Relaxed structures from a DFT study of Ti(OiPr)4 adsorbed on amorphous Al2O3 with 7.2 OH per nm²

They can include metastable forms and reference structures, such as a clean host or a free molecule. Learned potentials proposed many of the starting structures, and made any amorphous part.

A slab (Al72C12H56O126Ti), relaxed in r2SCAN+rVV10 with the first 104 atoms held:
267
Lattice="14.9465 0 0 -0.4733 14.8365 0 0 0 36" pbc="T T F"
H 10.179 3.767 5
H 2.469 11.185 5
H 1.038 0.044 5.199
H 8.275 7.462 5.199
H 3.041 3.541 5.731
H 10.277 10.959 5.731
O 0.355 0.411 5.761
O 10.582 3.503 5.829
O 7.592 7.829 5.761
O 2.872 10.921 5.829
H 12.92 3.476 6.071
H 5.21 10.895 6.071
O 3.419 3.941 6.52
O 10.655 11.36 6.52
H 5.532 0.909 6.611
H 12.769 8.327 6.611
O 12.959 4.206 6.703
H 6.51 6.627 6.696
O 5.249 11.624 6.703
H 13.746 14.045 6.696
O 0.907 3.279 6.923
O 9.609 5.759 6.856
O 8.144 10.697 6.923
O 1.899 13.177 6.856
O 2.869 1.349 7.008
O 5.553 1.782 7.013
O 10.105 8.767 7.008
O 12.79 9.2 7.013
O 9.796 0.95 7.106
Al 0.861 1.464 7.097
Al 9.611 2.621 7.104
O 7.967 3.343 7.13
Al 11.228 4.802 7.081
O 2.086 8.368 7.106
Al 8.097 8.883 7.097
Al 1.901 10.039 7.104
O 0.257 10.761 7.13
Al 3.518 12.22 7.081
O 6.423 5.827 7.281
O 13.659 13.245 7.281
Al 8.091 5.105 7.485
Al 0.382 12.523 7.485
Al 4.02 2.601 7.626
O 11.853 6.381 7.639
Al 11.257 10.019 7.626
O 4.143 13.8 7.639
O 14.057 1.818 7.656
O 6.348 9.236 7.656
Al 2.06 4.405 7.78
Al 10.14 7.227 7.85
Al 9.296 11.824 7.78
Al 2.43 14.646 7.85
Al 14.329 3.701 7.858
Al 6.62 11.12 7.858
O 3.364 5.818 8.201
O 10.601 13.236 8.201
Al 6.812 2.434 8.336
O 10.482 3.667 8.326
Al 14.049 9.853 8.336
O 2.772 11.086 8.326
Al 10.332 0.011 8.432
O 1.192 0.202 8.424
Al 2.622 7.429 8.432
O 8.428 7.62 8.424
O 5.396 3.583 8.509
O 0.506 5.039 8.528
Al 5.085 5.312 8.5
O 12.633 11.001 8.509
O 7.743 12.458 8.528
Al 12.322 12.73 8.5
O 2.82 3.28 8.972
O 10.057 10.698 8.972
Al 12.64 7.015 9.114
Al 4.93 14.433 9.114
O 6.635 0.832 9.174
Al 13.199 1.683 9.16
O 8.344 5.219 9.245
O 13.872 8.251 9.174
Al 5.489 9.102 9.16
O 0.634 12.637 9.245
O 11.574 0.961 9.329
O 3.864 8.38 9.329
O 13.266 3.426 9.36
O 5.556 10.844 9.36
O 3.74 0.205 9.503
O 10.977 7.623 9.503
O 8.234 2.634 9.619
O 0.524 10.053 9.619
Al 7.493 6.851 9.739
O 1.411 7.275 9.674
Al -0.216 14.27 9.739
O 8.648 14.694 9.674
Al 9.451 3.925 9.782
Al 1.741 11.344 9.782
O 5.783 6.028 9.955
O 13.02 13.446 9.955
O 13.334 5.786 10.122
O 5.624 13.205 10.122
Al 0.323 5.853 10.183
Al 7.559 13.271 10.183
O 14.385 0.993 10.252
O 6.675 8.411 10.252
Al 7.978 1.094 10.604
Al 0.268 8.512 10.604
Al 2.656 3.557 10.646
Al 9.893 10.958 10.639
Al 12.515 4.328 10.707
Al 4.801 11.747 10.699
O 10.712 4.494 10.937
O 2.996 11.882 10.952
Al 2.94 0.413 11.088
Al 11.049 0.924 11.076
Al 10.177 7.806 11.09
Al 3.337 8.335 11.08
O 1.123 4.39 11.2
O 8.612 6.94 11.217
O 8.361 11.78 11.199
O 0.91 14.348 11.211
O 4.005 4.343 11.505
O 11.236 11.749 11.487
O 9.552 1.702 11.566
O 12.367 2.036 11.648
O 2.823 2.102 11.582
O 0.141 6.917 11.628
O 1.838 9.12 11.56
O 10.082 9.502 11.578
O 7.38 14.336 11.621
Al 5.194 5.752 11.688
O 13.847 9.09 11.748
O 4.648 9.46 11.663
Al 12.412 13.165 11.677
O 6.644 1.703 11.78
Al 13.954 1.236 11.901
Al 6.245 8.661 11.896
O 10.954 14.332 12.044
O 3.723 6.918 12.061
O 11.35 7.118 12.213
O 3.667 14.618 12.187
O 6.663 4.78 12.335
O 13.869 12.175 12.316
O 12.741 4.521 12.497
O 6.229 7.072 12.53
O 4.985 11.953 12.512
O 13.458 14.475 12.527
Al 7.825 6.304 12.727
Al 0.098 13.696 12.7
Al 5.422 0.801 12.784
Al 6.668 3.121 12.846
Al 10.957 4.989 12.813
Al 12.655 8.163 12.784
Al 13.865 10.508 12.798
Al 3.124 12.275 12.807
Al 0.641 3.882 12.879
Al 7.917 11.258 12.884
O 14.52 2.488 12.965
Al 3.669 3.442 13.046
O 6.761 9.938 12.962
Al 10.894 10.83 13.018
Al 9.507 2.095 13.304
Al 0.317 6.871 13.334
Al 1.766 9.465 13.303
O 1.394 12.575 13.33
Al 7.578 14.311 13.326
Al 12.54 2.85 13.4
O 9.176 5.228 13.36
O 5.067 2.468 13.506
O 10.795 3.243 13.508
O 12.281 9.848 13.468
Al 4.845 10.207 13.456
O 3.083 10.587 13.528
H 0.971 11.668 13.637
H 8.788 4.32 13.657
O 8.096 2.948 13.809
O 2.042 3.161 13.779
O 0.351 10.338 13.772
O 9.29 10.524 13.79
O 7.346 12.63 13.808
O 1.306 0.03 13.917
O 9.5 0.351 13.877
O 3.972 5.094 13.921
O 0.114 5.216 13.881
Al 3.488 6.977 13.923
O 1.78 7.748 13.864
O 11.16 12.496 13.886
Al 10.739 14.413 13.904
O 5.91 14.639 13.921
O 13.646 7.293 13.978
O 8.527 7.47 13.959
O 12.278 1.121 14.127
Al 5.453 12.858 14.086
O 4.595 8.509 14.177
O 3.671 13.161 14.348
O 11.442 5.777 14.44
Al 1.514 1.651 14.579
Al 13.242 5.512 14.552
Al 8.792 9.049 14.688
Al 2.16 13.966 14.837
O 13.095 3.69 14.941
H 3.997 5.03 14.891
Al 9.855 6.499 14.887
O 5.399 11.212 14.945
H 11.162 12.457 14.859
H 12.55 1.053 15.05
H 4.925 8.389 15.076
O 3.062 0.919 15.248
H 13.863 3.216 15.317
H 6.21 10.829 15.34
O 10.258 8.257 15.399
H 11.774 10.599 15.581
O 3.507 6.708 15.703
O 10.848 14.102 15.679
H 3.739 1.269 15.825
O 0.357 2.109 15.799
O 7.603 9.64 15.816
H 11.046 8.529 15.9
H 14.227 10.996 15.859
H 1.811 10.626 15.964
H 2.816 7.178 16.17
H 2.973 9.322 16.228
H 10.231 14.57 16.242
O 9.152 5.817 16.303
O 13.819 6.037 16.31
O 1.442 13.352 16.278
H -0.108 4.258 16.4
H 9.138 4.867 16.416
H 13.241 12.366 16.406
H 0.164 1.443 16.463
H 7.398 9.083 16.57
O 12.563 9.067 16.612
C 12.248 10.472 16.557
C 13.497 11.323 16.602
C 2.362 10.076 16.727
H 1.809 12.572 16.689
Ti 13.832 7.853 17.032
O 0.499 8.604 16.978
C 14.457 4.977 17.118
H 1.449 5.924 17.185
H 3.044 10.76 17.238
H 12.555 4.02 17.429
H 10.911 11.857 17.48
H 10.376 10.174 17.608
C 11.248 10.83 17.64
H 13.958 11.281 17.593
C 1.409 9.43 17.711
C 0.727 5.479 17.869
C 13.419 4.338 18.012
H 0.815 10.211 18.202
H 1.208 4.615 18.332
H 2.742 7.837 18.318
H 13.852 3.463 18.503
H 11.707 10.767 18.628
H 0.474 6.182 18.662
H 13.096 5.039 18.782
O 13.488 7.627 18.766
C 2.124 8.615 18.772
H 1.41 8.146 19.449
H 11.784 8.583 19.354
H 2.775 9.269 19.355
C 12.688 8.164 19.813
H 13.761 10.039 19.797
H 11.716 6.283 20.234
C 13.464 9.267 20.51
C 12.298 7.041 20.756
H 14.364 8.86 20.975
H 13.191 6.574 21.176
H 12.853 9.733 21.285
H 11.694 7.434 21.576

A slab (Al72H28O122), relaxed in r2SCAN+rVV10 with the first 104 atoms held:
222
Lattice="14.9465 0 0 -0.4733 14.8365 0 0 0 29" pbc="T T F"
H 10.179 3.767 5
H 2.469 11.185 5
H 1.038 0.044 5.199
H 8.275 7.462 5.199
H 3.041 3.541 5.731
H 10.277 10.959 5.731
O 0.355 0.411 5.761
O 10.582 3.503 5.829
O 7.592 7.829 5.761
O 2.872 10.921 5.829
H 12.92 3.476 6.071
H 5.21 10.895 6.071
O 3.419 3.941 6.52
O 10.655 11.36 6.52
H 5.532 0.909 6.611
H 12.769 8.327 6.611
O 12.959 4.206 6.703
H 6.51 6.627 6.696
O 5.249 11.624 6.703
H 13.746 14.045 6.696
O 0.907 3.279 6.923
O 9.609 5.759 6.856
O 8.144 10.697 6.923
O 1.899 13.177 6.856
O 2.869 1.349 7.008
O 5.553 1.782 7.013
O 10.105 8.767 7.008
O 12.79 9.2 7.013
O 9.796 0.95 7.106
Al 0.861 1.464 7.097
Al 9.611 2.621 7.104
O 7.967 3.343 7.13
Al 11.228 4.802 7.081
O 2.086 8.368 7.106
Al 8.097 8.883 7.097
Al 1.901 10.039 7.104
O 0.257 10.761 7.13
Al 3.518 12.22 7.081
O 6.423 5.827 7.281
O 13.659 13.245 7.281
Al 8.091 5.105 7.485
Al 0.382 12.523 7.485
Al 4.02 2.601 7.626
O 11.853 6.381 7.639
Al 11.257 10.019 7.626
O 4.143 13.8 7.639
O 14.057 1.818 7.656
O 6.348 9.236 7.656
Al 2.06 4.405 7.78
Al 10.14 7.227 7.85
Al 9.296 11.824 7.78
Al 2.43 14.646 7.85
Al 14.329 3.701 7.858
Al 6.62 11.12 7.858
O 3.364 5.818 8.201
O 10.601 13.236 8.201
Al 6.812 2.434 8.336
O 10.482 3.667 8.326
Al 14.049 9.853 8.336
O 2.772 11.086 8.326
Al 10.332 0.011 8.432
O 1.192 0.202 8.424
Al 2.622 7.429 8.432
O 8.428 7.62 8.424
O 5.396 3.583 8.509
O 0.506 5.039 8.528
Al 5.085 5.312 8.5
O 12.633 11.001 8.509
O 7.743 12.458 8.528
Al 12.322 12.73 8.5
O 2.82 3.28 8.972
O 10.057 10.698 8.972
Al 12.64 7.015 9.114
Al 4.93 14.433 9.114
O 6.635 0.832 9.174
Al 13.199 1.683 9.16
O 8.344 5.219 9.245
O 13.872 8.251 9.174
Al 5.489 9.102 9.16
O 0.634 12.637 9.245
O 11.574 0.961 9.329
O 3.864 8.38 9.329
O 13.266 3.426 9.36
O 5.556 10.844 9.36
O 3.74 0.205 9.503
O 10.977 7.623 9.503
O 8.234 2.634 9.619
O 0.524 10.053 9.619
Al 7.493 6.851 9.739
O 1.411 7.275 9.674
Al -0.216 14.27 9.739
O 8.648 14.694 9.674
Al 9.451 3.925 9.782
Al 1.741 11.344 9.782
O 5.783 6.028 9.955
O 13.02 13.446 9.955
O 13.334 5.786 10.122
O 5.624 13.205 10.122
Al 0.323 5.853 10.183
Al 7.559 13.271 10.183
O 14.385 0.993 10.252
O 6.675 8.411 10.252
Al 7.978 1.094 10.604
Al 0.268 8.512 10.604
Al 2.63 3.535 10.642
Al 12.524 4.314 10.694
Al 9.852 11.004 10.653
Al 4.811 11.748 10.7
O 10.74 4.431 10.924
O 3.004 11.877 10.947
Al 10.04 7.918 11.024
Al 2.942 0.4 11.084
Al 11.041 0.913 11.094
Al 3.353 8.34 11.085
O 1.096 4.369 11.194
O 8.602 6.873 11.208
O 8.359 11.88 11.193
O 0.915 14.362 11.198
O 9.588 9.514 11.426
O 3.953 4.334 11.5
O 11.247 11.751 11.523
O 9.54 1.7 11.582
O 2.805 2.084 11.58
O 0.128 6.934 11.612
O 1.849 9.115 11.567
O 7.369 14.355 11.614
O 6.573 1.664 11.732
O 12.364 2.022 11.689
Al 5.136 5.738 11.679
O 4.674 9.431 11.672
Al 12.448 13.219 11.698
O 13.883 9.156 11.759
Al 13.973 1.258 11.893
Al 6.29 8.639 11.904
O 3.708 6.911 12.065
O 10.974 14.348 12.084
O 13.966 12.244 12.244
O 3.638 14.542 12.187
O 6.524 4.693 12.335
O 11.135 7.618 12.44
O 12.667 4.482 12.5
O 6.249 7.029 12.518
O 5.003 11.951 12.506
O 13.498 14.517 12.538
Al 7.76 6.089 12.619
Al 0.143 13.745 12.709
Al 5.414 0.72 12.777
Al 6.588 3.032 12.838
Al 10.759 4.615 12.802
Al 12.673 8.405 12.849
Al 13.991 10.612 12.774
Al 3.169 12.328 12.802
Al 0.668 3.854 12.886
O 9.023 4.873 12.943
O 6.787 9.927 12.948
Al 8 11.193 12.858
O 14.477 2.521 12.979
Al 3.651 3.408 13.039
Al 11.093 11.16 13.19
Al 9.433 1.966 13.346
Al 0.305 6.904 13.316
Al 1.818 9.485 13.309
O 1.443 12.625 13.348
Al 7.59 14.227 13.309
Al 4.877 10.2 13.437
O 5.009 2.387 13.497
Al 12.582 2.738 13.505
H 8.614 4.099 13.486
O 12.418 10.066 13.504
O 3.12 10.614 13.526
O 10.795 3.034 13.602
H 1.046 11.716 13.669
O 7.996 2.792 13.822
O 2.037 3.132 13.793
O 0.058 5.228 13.784
O 0.421 10.375 13.781
O 9.487 10.82 13.78
O 7.35 12.559 13.788
O 1.351 0.068 13.932
O 9.508 0.258 13.865
O 3.936 5.069 13.912
Al 3.483 6.967 13.931
O 13.552 7.234 13.863
O 1.764 7.754 13.877
O 11.587 12.72 13.93
O 5.932 14.594 13.905
Al 13.11 5.438 14.023
O 8.556 7.078 13.984
Al 10.788 14.454 14.006
Al 10.362 7.229 14.111
Al 5.486 12.816 14.104
O 11.288 5.73 14.171
O 4.583 8.497 14.171
O 12.382 1.08 14.264
H 8.101 7.823 14.414
O 3.715 13.165 14.375
Al 1.538 1.651 14.683
O 13.073 3.838 14.942
H 3.965 5.016 14.884
O 5.436 11.164 14.949
H 11.777 12.622 14.882
Al 2.181 13.94 14.868
H 4.758 8.443 15.12
H 12.535 1.028 15.219
O 10.549 8.533 15.159
H 6.292 10.822 15.271
O 3.044 0.889 15.383
H 13.878 3.49 15.377
Al 9.622 9.971 15.391
O 3.556 6.688 15.698
O 7.921 9.664 15.741
O 0.348 2.227 15.807
O 10.815 14.261 15.768
H 3.644 1.179 16.069
H 10.408 13.512 16.211
H 2.887 7.071 16.264
O 10.497 11.195 16.272
O 1.452 13.28 16.273
H 0.137 1.687 16.57
H 7.7 9.343 16.617
H 1.642 12.387 16.554
H 11.114 10.919 16.951

The free adsorbate (C12H28O4Ti), relaxed in r2SCAN+rVV10:
45
C12H28O4Ti
Ti 0.417 -0.163 -0.703
C -3.154 0.663 -1.181
C -2.121 1.673 -0.713
C -2.569 2.429 0.527
O -0.903 1.023 -0.433
H -2.786 0.118 -2.051
H -3.357 -0.057 -0.384
H -4.088 1.161 -1.447
H -1.932 2.395 -1.521
H -2.756 1.729 1.344
H -1.8 3.134 0.843
H -3.489 2.983 0.329
C 0.527 -3.752 -0.815
C -0.55 -2.959 -1.536
C -1.905 -3.083 -0.86
O -0.176 -1.599 -1.619
H 1.487 -3.636 -1.319
H 0.633 -3.392 0.211
H 0.273 -4.814 -0.79
H -0.632 -3.324 -2.569
H -2.655 -2.5 -1.395
H -2.229 -4.125 -0.83
H -1.845 -2.71 0.166
C -0.527 -1.095 2.686
C 0.815 -0.485 2.312
C 0.901 0.983 2.694
O 1.039 -0.636 0.924
H -0.7 -1.023 3.761
H -1.33 -0.564 2.167
H -0.563 -2.146 2.399
H 1.615 -1.038 2.822
H 0.122 1.546 2.175
H 1.873 1.394 2.416
H 0.768 1.111 3.77
C 3.866 1.14 -0.702
C 2.701 1.632 -1.546
C 2.064 2.887 -0.97
O 1.739 0.606 -1.676
H 4.643 1.904 -0.63
H 4.299 0.241 -1.14
H 3.519 0.897 0.305
H 3.063 1.852 -2.56
H 2.784 3.707 -0.936
H 1.212 3.196 -1.577
H 1.709 2.698 0.047
